YCu3P (P4mm)

This crystal was built from YPt3P (P4mm; itself a constructed crystal) by replacing Pt by Cu.

Method
The geometry is from r2SCAN (our DFT code, 500 eV cutoff) under symmetry constraints. Values from PBEsol (our DFT code) follow a separate relaxation.

Computing times, on virtual CPUs of a shared AMD EPYC server
Method | k-points | One run
r2SCAN (our DFT code) | 9×9×6 | 40 s on 1 CPU
PBEsol (our DFT code) | 9×9×6 | 30 s on 1 CPU
mBEEF (VASP) | 9×9×6 | not given
rSCAN (VASP) | 9×9×6 | not given
HSE06 (our DFT code) | 7×7×5 | 64 s on 2 CPUs
One run is the wall time to compute the 5-atom cell from scratch, at fixed geometry with those k-points, plus any analysis of its bands, orbitals and charges, which differs between methods.

The formation energy's elemental references include orthorhombic P. The plasma energy is the unscreened one, from the bands' slopes on the Fermi surface, which was sampled on a fine grid of its own, and not on the k-mesh. It is not the plasmon's energy, which is shifted by transitions between bands. Among metals that have been measured, Drude fits to optical data mostly come within 10% of such values for simple and noble metals. They are up to about 40% lower for transition metals and their compounds, and lower still for strongly correlated ones. The mean over directions is a root mean square. The resistivity is only the part that phonons cause in a perfect, ordered crystal, by the Boltzmann equation with harmonic phonons and no thermal expansion. In tests, half of 74 compounds measured 1.1 to 2 times r2SCAN's value, or 1.2 to 2.1 times PBEsol's, in part from their defects. A quarter measured more, carbides often several times as much, and a few about a third less than was computed. The mean over directions is the inverse of the mean conductivity, and is near a polycrystal's value.

Properties
Formation energy (eV/atom): r2SCAN gives −0.566, PBEsol gives −0.549
Volume per atom (Å³): r2SCAN gives 15.22, PBEsol gives 14.86
Resistivity from phonons at 300 K (mean over directions), in μΩ cm: r2SCAN gives 14.7, PBEsol gives 14.5
Drude plasma energy (mean over directions), in eV: r2SCAN gives 4.43, PBEsol gives 4.50

It has no band gap in r2SCAN. It has none in HSE06 either.

Stability
At 0 K, r2SCAN finds no imaginary vibration in a supercell of 90 atoms.

Structure
data_YCu3P
_symmetry_space_group_name_H-M 'P4mm'
_symmetry_Int_Tables_number 99
_cell_length_a 3.843
_cell_length_b 3.843
_cell_length_c 5.152
_cell_angle_alpha 90
_cell_angle_beta 90
_cell_angle_gamma 90
loop_
_atom_site_label
_atom_site_fract_x
_atom_site_fract_y
_atom_site_fract_z
P1 0.5 0.5 0.7631
Y1 0 0 0.9774
Cu1 0.5 0.5 0.2032
Cu2 0 0.5 0.4958